Relaxed surfaces of Ta3Al2C (P4132)

Miller indices refer to the conventional cell with roughly a = 7.1 Å. A slab's termination, or an adsorbate's site, needn't be the most stable one. Unless it was free, the lattice is the bulk crystal's, which may come from another functional.

A (110) slab (24 Al, 12 C and 36 Ta atoms), relaxed in r2SCAN:
72
Lattice="7.0587 0 0 0 9.9825 0 0 0 29.0759" pbc="T T F"
Al 3.967 2.417 7.603
Al 4.857 5.07 7.603
Ta 5.501 7.807 7.649
Ta 3.322 9.662 7.649
Al 5.902 0.613 8.118
Al 2.921 6.874 8.118
C 0.882 3.743 8.594
Ta 1.472 1.658 8.81
Ta 0.292 5.829 8.81
Ta 0.882 8.735 9.061
Ta 6.094 3.256 9.453
Ta 2.729 4.231 9.453
C 6.149 7.519 9.576
C 2.675 9.951 9.576
Ta 4.412 8.735 10.083
Ta 3.816 1.671 10.421
Ta 5.007 5.816 10.421
Al 6.536 0.711 10.738
Al 2.287 6.776 10.738
C 4.412 3.743 10.794
Al 1.255 2.494 11.501
Al 0.509 4.993 11.501
Ta 6.764 7.857 11.635
Ta 2.059 9.612 11.635
Ta 5.624 2.908 12.427
Ta 3.2 4.579 12.427
Al 4.807 0.007 12.596
Al 4.017 7.48 12.596
Al 3.032 1.8 13.293
Al 5.791 5.687 13.293
C 0.882 8.735 13.296
Ta 0.317 0.85 13.694
Ta 1.447 6.636 13.694
Ta 0.882 3.743 14.094
C 6.176 2.494 14.538
C 2.647 4.993 14.538
Ta 6.176 8.277 14.538
Ta 2.647 9.192 14.538
Ta 4.412 3.743 14.982
Ta 4.977 0.85 15.382
Ta 3.847 6.636 15.382
Al 2.262 1.8 15.783
Al 6.561 5.687 15.783
C 4.412 8.735 15.78
Al 0.487 0.007 16.48
Al 1.277 7.48 16.48
Ta 6.729 2.908 16.649
Ta 2.094 4.579 16.649
Ta 5.588 7.857 17.441
Ta 3.235 9.612 17.441
Al 4.039 2.494 17.574
Al 4.785 4.993 17.574
Al 5.817 0.711 18.338
C 0.882 3.743 18.282
Al 3.007 6.776 18.338
Ta 1.478 1.671 18.655
Ta 0.287 5.816 18.655
Ta 0.882 8.735 18.993
C 6.204 7.519 19.5
C 2.619 9.951 19.5
Ta 6.259 3.256 19.623
Ta 2.565 4.231 19.623
Ta 4.412 8.735 20.015
Ta 3.822 1.658 20.266
Ta 5.002 5.829 20.266
C 4.412 3.743 20.482
Al 6.451 0.613 20.958
Al 2.373 6.874 20.958
Ta 6.852 7.807 21.427
Ta 1.972 9.662 21.427
Al 1.327 2.417 21.473
Al 0.437 5.07 21.473

A (221) slab (40 Al, 20 C and 60 Ta atoms), relaxed in r2SCAN with the first 40 atoms held:
120
Lattice="9.9825 0 0 4.9913 14.9738 0 0 0 26.9212" pbc="T T F"
Ta 7.088 3.079 11.296
Al 7.487 5.952 11.311
Ta 11.23 13.044 11.272
Ta 4.142 9.816 11.508
Ta 10.381 6.672 11.72
C 6.239 9.151 11.696
Al 4.288 2.964 12.156
Ta 5.789 14.558 12.284
C 9.983 14.558 12.284
Al 9.279 11.177 12.413
Ta 5.39 7.47 12.848
C 11.23 4.991 12.872
Ta 9.134 4.326 13.06
Ta 6.239 1.098 13.297
Al 12.478 8.19 13.257
Ta 12.079 11.063 13.273
Al 13.181 13.779 13.332
Ta 3.345 5.39 13.437
Al 4.991 11.881 13.407
Ta 3.345 0.433 13.485
Ta 1.698 2.912 13.461
C 7.487 2.912 13.461
Al 9.983 8.916 13.514
Ta 6.239 4.725 13.625
Al 8.19 7.018 13.589
Ta 7.088 9.734 13.649
Al 7.487 12.607 13.664
Ta 9.134 1.497 13.861
C 1.248 0.832 14.049
Ta 10.381 13.327 14.073
Al 4.288 9.619 14.509
C 4.991 6.239 14.637
Ta 10.78 6.239 14.637
Al 4.288 2.859 14.765
C 11.23 11.646 15.225
Ta 5.39 14.125 15.201
Ta 9.134 10.981 15.413
Ta 7.088 2.745 15.625
Ta 6.239 7.753 15.65
Al 12.478 14.845 15.61
Al 9.209 4.684 7.586
Ta 5.808 1.269 7.78
C 10.069 1.422 7.905
Ta 10.244 9.148 8.347
C 6.232 6.572 8.388
Al 3.206 0.513 8.498
Al 7.496 9.811 8.478
Ta 1.244 2.968 8.649
C 2.627 4.592 8.558
Ta 4.179 5.992 8.564
Ta 6.708 4.574 8.747
Al 3.067 8.672 8.668
Ta 7.067 12.726 8.702
Al 10.02 13.572 8.672
Ta 8.346 2.038 8.805
Ta 8.316 7.023 8.819
Al 4.969 10.626 8.795
Ta 11.223 6.293 8.903
Al 12.553 14.242 8.864
Ta 12.114 11.325 9.025
Ta 4.171 3.192 9.171
C 6.26 2.496 9.347
Ta 0.531 0.074 9.367
Al 9.286 11.298 9.757
C 10.018 7.88 9.947
Ta 5.755 8.013 9.881
Al 9.287 4.515 10.099
Ta 5.425 0.798 10.507
C 6.231 13.304 10.5
Ta 14.109 12.612 10.694
Al 2.518 1.551 10.848
Ta 2.134 4.445 10.913
Al 3.209 7.168 10.925
Ta 11.228 9.397 10.977
Al 4.992 5.234 11.076
Ta 8.313 8.749 11.12
Ta 6.678 11.217 11.102
C 12.446 11.21 11.098
Ta 8.347 13.707 11.078
Al 8.205 0.332 11.202
Al 9.989 2.251 11.178
Al 8.18 5.475 15.707
Al 4.989 0.596 15.832
Al 9.998 3.592 15.757
Ta 3.351 7.086 15.847
C 7.449 9.593 15.82
Ta 11.669 9.57 15.813
Ta 13.305 12.049 15.808
Ta 6.237 11.406 15.949
Ta 2.148 1.395 16.005
Al 2.526 4.296 16.044
Al 8.196 13.636 15.993
Ta 9.12 8.187 16.217
C 11.213 7.475 16.41
Ta 5.467 5.013 16.495
Al 9.296 1.317 16.807
Ta 10.753 12.809 17.038
C 5.024 12.929 16.978
Al 4.28 9.51 17.157
Ta 10.431 5.762 17.492
Ta 4.224 2.635 17.654
C 6.224 3.325 17.744
Ta 7.132 9.466 17.899
Ta 8.289 3.729 18.002
Al 7.602 6.567 18.01
Ta 6.231 14.521 18.018
Ta 6.708 1.235 18.105
Al 9.962 10.178 18.12
Ta 13.315 13.779 18.115
Ta 1.252 2.904 18.222
Ta 12.024 8.094 18.216
Al 8.061 12.136 18.24
C 2.605 1.295 18.35
Al 5.025 7.288 18.267
Ta 9.149 14.846 18.336
Al 3.1 5.325 18.384
Al 12.483 10.998 18.445
Ta 5.252 11.655 18.572
C 11.214 14.227 18.552
Al 9.229 1.295 19.322

A (111) slab (24 Al, 12 C and 36 Ta atoms), relaxed in r2SCAN with the first 24 atoms held:
72
Lattice="9.9825 0 0 4.9913 8.6451 0 0 0 26.6814" pbc="T T F"
Al 9.983 5.763 11.525
C 4.991 2.882 11.877
Ta 10.78 2.882 11.877
Ta 7.088 6.513 11.877
Ta 12.079 7.895 11.877
Al 0 0 12.229
Al 2.496 0.629 12.674
Al 8.19 1.847 12.674
Al 4.288 6.169 12.674
Ta 5.39 1.211 13.263
Ta 3.345 3.372 13.263
Ta 6.239 4.063 13.263
C 11.23 3.602 13.915
Ta 9.134 4.293 13.915
C 7.487 5.763 13.915
Ta 11.68 5.763 13.915
Ta 9.134 7.234 13.915
C 11.23 7.925 13.915
Ta 10.381 1.671 14.566
Ta 6.239 7.464 14.566
Ta 13.327 8.155 14.566
Al 3.199 1.035 15.156
Al 7.487 2.253 15.156
Al 4.288 5.357 15.156
Al 0 0 7.503
Ta 7.204 0.78 7.969
Ta 2.064 2.016 7.969
Ta 5.705 5.849 7.969
Al 4.991 2.882 8.099
C 9.983 5.763 8.115
Al 4.281 0.387 8.518
Al 7.507 3.514 8.518
Al 3.186 4.744 8.518
Ta 10.479 4.107 9.194
Ta 8.3 6.162 9.194
Ta 11.169 7.022 9.194
Ta 1.701 0.001 9.838
C 7.484 0.01 9.847
Ta 9.131 1.473 9.838
C 1.258 2.159 9.847
C 6.232 6.477 9.847
Ta 4.142 7.171 9.838
Ta 6.221 1.701 10.503
Ta 3.354 2.407 10.503
Ta 5.399 4.537 10.503
Al 8.191 3.905 11.047
Al 12.488 5.142 11.047
Al 9.268 8.244 11.047
Al 4.991 2.882 15.566
Ta 5.79 0.032 15.93
Ta 2.124 3.615 15.93
Ta 7.06 4.998 15.93
C 0 0 16.054
Al 9.983 5.763 16.297
Al 9.278 3.304 16.699
Al 12.465 6.383 16.699
Al 8.205 7.603 16.699
Ta 8.262 0.392 17.449
Ta 1.2 1.294 17.449
Ta 5.512 6.959 17.449
Ta 4.092 1.477 17.835
Ta 6.658 2.805 17.835
Ta 4.225 4.363 17.835
C 6.162 0.779 18.144
C 2.585 2.919 18.144
C 6.227 4.947 18.144
Ta 11.232 4.457 18.491
Ta 8.227 5.334 18.491
Ta 10.489 7.499 18.491
Al 9.172 2.677 19.13
Al 13.061 6.605 19.13
Al 7.715 8.009 19.13

A (211) slab (32 Al, 16 C and 48 Ta atoms), relaxed in r2SCAN with the first 38 atoms held:
96
Lattice="9.9825 0 0 0 12.226 0 0 0 26.1419" pbc="T T F"
Ta 1.248 3.199 10.998
Ta 7.088 7.274 10.968
Al 9.279 5.381 11.144
Ta 5.39 0.509 11.429
C 6.239 2.547 11.458
Al 0 7.864 11.55
Ta 4.142 3.199 11.688
Al 8.19 11.939 11.773
Al 2.496 0.861 12.179
C 2.496 4.585 12.179
Ta 6.689 4.585 12.179
Al 2.496 8.308 12.179
Ta 0.798 10.698 12.179
C 4.991 10.698 12.179
Al 8.19 9.457 12.585
Ta 4.142 5.971 12.669
Al 0 1.306 12.807
C 6.239 6.622 12.899
Ta 5.39 8.66 12.928
Al 9.279 3.788 13.213
Ta 7.088 1.896 13.389
Ta 1.248 5.971 13.36
Ta 8.336 6.622 13.59
Ta 3.345 10.698 13.649
Ta 2.097 3.199 13.85
Ta 6.239 11.349 13.879
Al 4.288 1.306 14.025
Ta 0.399 8.66 14.31
C 1.248 10.698 14.34
Al 4.991 3.788 14.431
Ta 9.134 11.349 14.57
Al 3.199 7.864 14.654
Ta 1.698 0.509 15.06
C 7.487 0.509 15.06
Al 7.487 4.233 15.06
C 0 6.622 15.06
Ta 5.789 6.622 15.06
Al 7.487 9.012 15.06
Al 9.33 11.901 7.483
Ta 6.96 10.078 7.739
Ta 1.212 1.86 7.826
Ta 8.47 2.39 7.963
Ta 3.211 6.525 8.1
Al 4.176 9.321 8.089
Ta 1.984 11.317 8.193
Ta 6.191 7.452 8.272
C 1.185 6.676 8.379
Ta 0.441 4.57 8.602
Al 4.927 11.85 8.618
Al 3.151 3.797 8.81
Al 7.581 4.924 9.025
Ta 9.22 7.231 8.956
C 7.544 8.668 9.209
Al 7.429 0.183 9.258
Ta 1.692 8.645 9.344
C 9.96 2.54 9.38
Ta 5.866 2.627 9.367
Al 3.217 1.287 9.653
Ta 9.123 10.019 9.771
Al 5.05 5.36 9.884
C 1.25 10.704 10.027
Ta 0.385 0.492 10.097
Al 4.291 7.852 10.319
Ta 6.223 10.036 10.45
Ta 2.056 5.978 10.508
Ta 3.358 10.693 10.727
Ta 8.341 2.548 10.812
Ta 9.144 1.874 15.522
Al 3.211 5.366 15.494
Ta 0.395 4.574 15.713
Al 4.97 9.472 15.656
C 1.29 2.571 15.786
Al 4.236 11.949 16.104
Ta 6.274 1.911 16.175
Ta 1.986 10.072 16.321
Ta 3.38 2.526 16.601
Ta 8.288 6.583 16.573
Ta 1.258 7.233 16.728
Ta 7.2 11.432 16.772
Al 9.241 9.357 17.002
Ta 5.483 4.606 17.127
Al 0.009 11.966 17.314
C 6.227 6.693 17.394
Ta 4.125 7.252 17.44
Al 8.256 3.791 17.492
Ta 6.533 8.742 17.733
Ta 0.794 2.534 17.808
C 2.57 8.612 17.762
C 5.152 2.66 17.891
Al 2.523 0.207 18.011
Al 2.62 4.862 18.004
Ta 4.029 10.023 18.338
Al 8.187 1.315 18.379
Al 0.138 5.259 18.443
C 5.941 10.776 18.364
Ta 5.342 0.67 18.457

A (111) slab (48 Al, 24 C and 72 Ta atoms), relaxed in r2SCAN:
144
Lattice="9.9825 0 0 0 17.2902 0 0 0 27.126" pbc="T T F"
Ta 5.738 12.94 7.548
C 3.668 12.429 7.613
C 7.351 14.242 7.61
Ta 3.362 14.487 7.565
Ta 5.874 15.785 7.572
C 3.939 16.544 7.601
Ta 4.642 1.207 8.233
Ta 1.63 12.062 8.241
Ta 8.681 12.625 8.229
Ta 6.519 3.456 8.288
Ta 3.768 3.976 8.313
Ta 9.697 9.902 8.297
Al 7.468 0.74 8.507
Al 6.886 10.431 8.5
Al 1.846 1.861 8.63
Al 5.595 6.119 8.614
Al 2.466 9.309 8.63
Al 0.689 14.766 8.564
Al 9.976 0.016 9.135
Al 4.998 8.64 9.126
Ta 9.149 2.787 9.524
Ta 2.988 6.541 9.537
Ta 7.807 7.971 9.527
Ta 4.191 11.437 9.471
Ta 7.975 15.192 9.452
Ta 2.836 16.594 9.472
C 4.995 2.886 9.595
C 9.974 11.509 9.566
Al 9.967 5.766 9.771
Al 5.003 14.407 9.895
Al 1.777 3.946 10.234
Al 7.494 5.148 10.219
Al 0.688 8.217 10.241
Al 6.762 12.491 10.259
Al 2.474 13.82 10.284
Al 5.764 16.895 10.267
Ta 3.736 1.693 10.895
Ta 6.629 2.38 10.903
Ta 4.594 4.561 10.939
Ta 8.725 10.352 10.916
Ta 1.663 11.035 10.897
Ta 9.6 13.203 10.861
Ta 8.299 0.006 11.528
Ta 0.852 1.466 11.515
C 8.728 2.179 11.509
C 3.723 6.479 11.521
Ta 5.829 7.181 11.506
C 7.506 8.637 11.515
Ta 3.296 8.65 11.518
Ta 5.841 10.1 11.53
C 3.751 10.808 11.53
C 8.74 15.123 11.52
Ta 0.841 15.823 11.536
C 2.494 17.286 11.531
Ta 9.592 4.106 12.16
Ta 1.622 6.257 12.166
Ta 8.736 6.922 12.165
Ta 4.591 12.731 12.176
Ta 6.654 14.899 12.176
Ta 3.745 15.6 12.182
Al 5.692 0.398 12.77
Al 2.484 3.518 12.762
Al 6.796 4.735 12.757
Al 0.7 9.037 12.762
Al 7.483 12.164 12.764
Al 1.803 13.372 12.773
Al 4.993 2.887 13.244
Al 0 11.521 13.232
Ta 2.899 0.751 13.565
Ta 7.894 2.148 13.561
Ta 4.177 5.763 13.563
C 9.976 5.763 13.563
Ta 7.894 9.379 13.565
Ta 2.899 10.776 13.561
C 5 14.409 13.563
Ta 9.182 14.409 13.563
Al 0 0.006 13.894
Al 4.993 8.639 13.882
Al 0.7 2.49 14.364
Al 6.796 6.791 14.369
Al 2.484 8.009 14.364
Al 5.692 11.129 14.356
Al 1.803 15.445 14.353
Al 7.483 16.653 14.362
Ta 3.745 13.217 14.944
Ta 6.654 13.918 14.95
Ta 4.591 16.087 14.95
Ta 8.736 4.605 14.961
Ta 1.622 5.27 14.96
Ta 9.592 7.421 14.966
C 3.751 0.719 15.596
Ta 5.841 1.427 15.596
Ta 3.296 2.877 15.608
C 7.506 2.89 15.611
Ta 5.829 4.346 15.62
C 3.723 5.048 15.605
C 8.728 9.347 15.617
Ta 0.852 10.061 15.611
C 2.494 11.531 15.595
Ta 8.299 11.521 15.598
Ta 0.841 12.994 15.59
C 8.74 13.694 15.606
Ta 1.663 0.492 16.229
Ta 8.725 1.175 16.21
Ta 4.594 6.966 16.187
Ta 6.629 9.147 16.223
Ta 3.736 9.834 16.231
Ta 9.6 15.614 16.265
Al 2.474 14.997 16.842
Al 0.688 3.31 16.885
Al 7.494 6.378 16.907
Al 1.777 7.581 16.892
Al 5.764 11.922 16.859
Al 6.762 16.326 16.867
Al 5.003 14.41 17.231
Al 9.967 5.761 17.355
C 4.995 8.641 17.531
C 9.974 0.018 17.56
Ta 7.807 3.556 17.599
Ta 2.988 4.986 17.589
Ta 9.149 8.74 17.602
Ta 4.191 0.09 17.655
Ta 2.836 12.223 17.654
Ta 7.975 13.625 17.674
Al 4.998 2.887 18
Al 9.976 11.511 17.991
Al 2.466 2.218 18.496
Al 5.595 5.408 18.512
Al 1.846 9.666 18.496
Al 6.886 1.096 18.626
Al 7.468 10.787 18.619
Al 0.689 14.051 18.562
Ta 9.697 1.625 18.829
Ta 3.768 7.551 18.813
Ta 6.519 8.071 18.838
Ta 4.642 10.32 18.893
Ta 8.681 16.192 18.897
Ta 1.63 16.755 18.885
C 3.939 12.273 19.525
C 7.351 14.575 19.516
C 3.668 16.388 19.513
Ta 5.874 13.032 19.554
Ta 3.362 14.33 19.561
Ta 5.738 15.877 19.578
